Relaxed surfaces of Sc4GeS3 (I4/mmm)

Miller indices refer to the conventional cell with roughly a = 5.3 Å, c = 10.6 Å. A slab's termination, or an adsorbate's site, needn't be the most stable one. Unless it was free, the lattice is the bulk crystal's, which may come from another functional.

A (001) slab (3 Ge, 9 S and 12 Sc atoms), relaxed in r2SCAN with the first 8 atoms held:
24
Lattice="5.2893 0 0 0 5.2893 0 0 0 28.1686" pbc="T T F"
S 0 0 12.751
Sc 2.645 0 12.751
Sc 0 2.645 12.751
Ge 2.645 2.645 12.751
Sc 0 0 15.418
S 2.645 0 15.401
S 0 2.645 15.401
Sc 2.645 2.645 15.385
Ge 0 0 7.238
S 2.645 2.645 7.481
Sc 2.645 0 7.589
Sc 0 2.645 7.589
Sc 0 0 10.052
S 2.645 0 10.127
S 0 2.645 10.127
Sc 2.645 2.645 10.104
Ge 0 0 18.036
S 2.645 2.645 17.996
Sc 2.645 0 18.082
Sc 0 2.645 18.082
Sc 2.645 2.645 20.482
Sc 0 0 20.579
S 2.645 0 20.835
S 0 2.645 20.835
